Relaxed structures: P-3m1 ThCu2P2(0001) on P63/mmc MoTe2(0001)

3 cells of ThCu2P2(0001) on 4 of MoTe2(0001), with [01-10] along [11-20]; the film is strained by +2.4% and +2.4% in the plane and −1.3% along its normal. The learned potential PET-MAD placed the film on the substrate, for up to three pairs of terminations. DFT then relaxed up to 6 Å on each side of the interface, with the rest of the substrate held and the rest of the film rigid, and the same atoms of each slab alone.

The interface (24 Cu, 16 Mo, 24 P, 32 Te and 12 Th atoms), relaxed in r2SCAN+rVV10:
108
Lattice="7.0916 0 0 -3.5458 6.1415 0 0 0 64" pbc="T T F"
Te 1.768 1.024 6.564
Te 5.314 1.024 6.564
Te -0.005 4.094 6.564
Te 3.541 4.094 6.564
Mo -0.007 2.048 8.354
Mo 3.539 2.048 8.354
Mo -1.78 5.119 8.354
Mo 1.766 5.119 8.354
Te 1.767 1.024 10.147
Te 5.313 1.024 10.147
Te -0.006 4.094 10.147
Te 3.54 4.094 10.147
Te 0 2.047 13.625
Te 3.546 2.047 13.625
Te -1.773 5.118 13.625
Te 1.773 5.118 13.625
Mo 1.773 1.024 15.421
Mo 5.319 1.024 15.421
Mo 0 4.094 15.421
Mo 3.546 4.094 15.421
Te 0 2.047 17.216
Te 3.546 2.047 17.216
Te -1.773 5.118 17.216
Te 1.773 5.118 17.216
Te 1.773 1.024 20.745
Te 5.319 1.024 20.745
Te 0 4.094 20.745
Te 3.546 4.094 20.745
Mo 0 2.047 22.54
Mo 3.546 2.047 22.54
Mo -1.773 5.118 22.54
Mo 1.773 5.118 22.54
Te 1.773 1.024 24.336
Te 5.319 1.024 24.336
Te 0 4.094 24.336
Te 3.546 4.094 24.336
Te 0.004 2.01 27.819
Te 3.552 2.061 27.819
Te -1.783 5.109 27.811
Te 1.734 5.11 27.818
Mo 1.802 1.008 29.608
Mo 5.309 1.014 29.616
Mo -0.034 4.053 29.605
Mo 3.521 4.119 29.605
Te 0.025 1.981 31.401
Te 3.566 2.096 31.405
Te -1.784 5.107 31.411
Te 1.699 5.104 31.394
Cu 4.029 2.983 34.238
Cu 0.482 0.98 34.252
Cu 0.514 5.057 34.272
P 2.842 0.945 34.66
P -0.702 3.025 34.66
P 2.877 5.052 34.66
Th 5.223 0.961 36.369
Th 1.678 3.007 36.372
Th -1.871 5.053 36.374
P 0.505 0.963 38.069
P 4.05 3.004 38.07
P 0.509 5.054 38.069
Cu 2.889 0.959 38.673
Cu -0.656 3.009 38.674
Cu 2.89 5.055 38.674
Cu 0.152 0.96 40.417
Cu 3.698 3.007 40.417
Cu 0.152 5.054 40.417
P 2.517 0.958 41.027
P -1.029 3.006 41.027
P 2.517 5.053 41.027
Th 4.882 0.959 42.731
Th 1.336 3.006 42.731
Th -2.21 5.054 42.731
P 0.151 0.957 44.434
P 3.697 3.005 44.434
P 0.151 5.052 44.434
Cu 2.513 0.955 45.044
Cu -1.033 3.002 45.044
Cu 2.513 5.05 45.044
Cu 0.152 0.96 46.81
Cu 3.698 3.007 46.81
Cu 0.152 5.054 46.81
P 2.517 0.958 47.42
P -1.029 3.006 47.42
P 2.517 5.053 47.42
Th 4.882 0.959 49.124
Th 1.336 3.006 49.124
Th -2.21 5.054 49.124
P 0.151 0.957 50.827
P 3.697 3.005 50.827
P 0.151 5.052 50.827
Cu 2.513 0.955 51.437
Cu -1.033 3.002 51.437
Cu 2.513 5.05 51.437
Cu 0.152 0.96 53.203
Cu 3.698 3.007 53.203
Cu 0.152 5.054 53.203
P 2.516 0.958 53.839
P -1.03 3.005 53.839
P 2.516 5.053 53.839
Th 4.879 0.957 55.53
Th 1.333 3.005 55.53
Th -2.213 5.052 55.53
P 0.149 0.957 57.26
P 3.695 3.004 57.26
P 0.149 5.052 57.26
Cu 2.512 0.956 57.456
Cu -1.034 3.003 57.456
Cu 2.512 5.05 57.456

The strained slab of P-3m1 ThCu2P2(0001) alone (24 Cu, 24 P and 12 Th atoms), relaxed in r2SCAN+rVV10:
60
Lattice="7.0916 0 0 -3.5458 6.1415 0 0 0 38.4" pbc="T T F"
Cu 0.448 0.956 7.628
Cu 3.994 3.003 7.628
Cu 0.448 5.051 7.628
P 2.809 0.956 7.884
P -0.737 3.003 7.884
P 2.809 5.051 7.884
Th 5.175 0.956 9.627
Th 1.629 3.003 9.627
Th -1.917 5.051 9.627
P 0.459 0.956 11.332
P 4.005 3.003 11.332
P 0.459 5.05 11.332
Cu 2.839 0.956 11.935
Cu -0.707 3.003 11.935
Cu 2.839 5.051 11.935
Cu 0.086 0.956 13.672
Cu 3.632 3.003 13.672
Cu 0.086 5.05 13.672
P 2.451 0.955 14.282
P -1.095 3.002 14.282
P 2.451 5.049 14.282
Th 4.816 0.955 15.986
Th 1.27 3.003 15.986
Th -2.276 5.05 15.986
P 0.085 0.954 17.688
P 3.631 3.001 17.688
P 0.085 5.048 17.688
Cu 2.447 0.951 18.298
Cu -1.099 2.999 18.298
Cu 2.447 5.046 18.298
Cu 0.086 0.956 20.065
Cu 3.632 3.003 20.065
Cu 0.086 5.05 20.065
P 2.451 0.955 20.675
P -1.095 3.002 20.675
P 2.451 5.049 20.675
Th 4.816 0.955 22.379
Th 1.27 3.003 22.379
Th -2.276 5.05 22.379
P 0.085 0.954 24.081
P 3.631 3.001 24.081
P 0.085 5.048 24.081
Cu 2.447 0.951 24.691
Cu -1.099 2.999 24.691
Cu 2.447 5.046 24.691
Cu 0.086 0.956 26.458
Cu 3.632 3.003 26.458
Cu 0.086 5.05 26.458
P 2.45 0.954 27.093
P -1.095 3.002 27.093
P 2.45 5.049 27.093
Th 4.813 0.954 28.784
Th 1.267 3.001 28.784
Th -2.279 5.048 28.784
P 0.083 0.953 30.514
P 3.629 3.001 30.514
P 0.083 5.048 30.514
Cu 2.446 0.952 30.711
Cu -1.1 2.999 30.711
Cu 2.446 5.046 30.711
